Relaxed structures: Fm-3m PaN(100) on Fm-3m Au(111)

3 cells of PaN(100) on 5 of Au(111), with [001] along [1-21]; the film is strained by +2.0% and −1.8% in the plane and +0.1% along its normal. The learned potential PET-MAD placed the film on the substrate, for up to three pairs of terminations. DFT then relaxed up to 6 Å on each side of the interface, with the rest of the substrate held and the rest of the film rigid, and the same atoms of each slab alone.

The interface (25 Au, 15 N and 15 Pa atoms), relaxed in r2SCAN+rVV10:
55
Lattice="0 5.0357 0 -7.2684 -2.5178 0 0 0 35.84" pbc="T T F"
Au -7.267 -0.842 6.796
Au -4.36 -0.842 6.796
Au -5.813 1.676 6.796
Au -2.906 1.676 6.796
Au -1.452 4.194 6.796
Au -5.814 -0.004 9.223
Au -2.907 -0.004 9.223
Au -4.361 2.514 9.223
Au -1.454 2.514 9.223
Au 0 5.032 9.223
Au -5.815 -1.679 11.595
Au -4.361 0.839 11.595
Au -1.454 0.839 11.595
Au -2.907 3.357 11.595
Au 0 3.357 11.595
Au 0.001 1.7 13.944
Au -4.37 -0.85 13.955
Au -5.797 1.689 13.957
Au -2.891 1.66 13.951
Au -1.438 4.194 13.966
Au -7.246 -2.45 16.38
Au -2.951 -0.143 16.376
Au -5.876 0.04 16.412
Au -4.32 2.401 16.405
Au -1.466 2.482 16.429
Pa -5.097 -1.301 19.034
Pa -2.677 1.236 19.038
Pa -0.25 3.712 19.038
N -5.093 1.215 19.411
N -0.244 1.183 19.41
N -2.683 3.786 19.41
N -5.095 -1.297 21.535
N -2.673 1.215 21.54
N -0.25 3.742 21.538
Pa -5.097 1.218 21.667
Pa -0.251 1.218 21.665
Pa -2.675 3.736 21.665
Pa -5.098 -1.296 24.114
N -5.098 1.222 24.114
Pa -2.675 1.222 24.114
N -0.252 1.222 24.114
N -2.675 3.74 24.114
Pa -0.252 3.74 24.114
Pa -5.099 1.219 26.564
Pa -0.254 1.219 26.564
Pa -2.676 3.737 26.564
N -5.106 -1.292 26.66
N -2.683 1.226 26.66
N -0.26 3.744 26.66
Pa -5.104 -1.296 28.952
N -5.124 1.228 29.018
Pa -2.681 1.222 28.952
N -0.278 1.228 29.018
N -2.701 3.746 29.018
Pa -0.258 3.74 28.952

The strained slab of Fm-3m PaN(100) alone (15 N and 15 Pa atoms), relaxed in r2SCAN+rVV10:
30
Lattice="0 5.0357 0 -7.2684 -2.5178 0 0 0 23.04" pbc="T T F"
N -5.09 1.234 6.548
N -0.249 1.23 6.548
N -2.671 3.728 6.548
Pa -5.092 -1.296 6.646
Pa -2.671 1.224 6.646
Pa -0.248 3.74 6.646
N -5.092 -1.297 9.042
N -2.669 1.223 9.041
N -0.246 3.739 9.041
Pa -5.092 1.222 9.065
Pa -0.246 1.222 9.065
Pa -2.669 3.741 9.066
Pa -5.091 -1.296 11.517
N -5.091 1.221 11.517
Pa -2.668 1.221 11.517
N -0.246 1.221 11.517
N -2.668 3.739 11.517
Pa -0.246 3.739 11.517
Pa -5.092 1.218 13.968
Pa -0.247 1.218 13.968
Pa -2.67 3.736 13.968
N -5.099 -1.293 14.064
N -2.676 1.225 14.064
N -0.254 3.743 14.064
Pa -5.097 -1.297 16.355
N -5.117 1.227 16.422
Pa -2.674 1.221 16.355
N -0.271 1.227 16.422
N -2.694 3.745 16.422
Pa -0.251 3.739 16.355
